Relaxed crystal structures

RbO2 (Immm), relaxed in r2SCAN:
{"group": "Immm", "cell": {"a": 3.895, "b": 4.317, "c": 7.002}, "sites": [["Rb", "2a", 0, 0, 0], ["O", "4i", 0, 0, 0.4049]]}

Au2Al (I4/mmm), no spin, relaxed in r2SCAN:
{"group": "I4/mmm", "cell": {"a": 3.336, "c": 8.829}, "sites": [["Al", "2a", 0, 0, 0], ["Au", "4e", 0, 0, 0.3441]]}

CsO2 (C2/m), relaxed in r2SCAN:
{"group": "C2/m", "cell": {"a": 8.625, "b": 4.154, "c": 4.614, "beta": 121.38}, "sites": [["Cs", "2a", 0, 0, 0], ["O", "4i", 0.4097, 0, 0.412]]}

EuC2 (I4/mmm), relaxed in r2SCAN:
{"group": "I4/mmm", "cell": {"a": 3.918, "c": 6.536}, "sites": [["Eu", "2a", 0, 0, 0], ["C", "4e", 0, 0, 0.4032]]}

Pm2Eu (I4/mmm), relaxed in r2SCAN:
{"group": "I4/mmm", "cell": {"a": 3.775, "c": 15.419}, "sites": [["Pm", "4e", 0, 0, 0.327], ["Eu", "2a", 0, 0, 0]]}
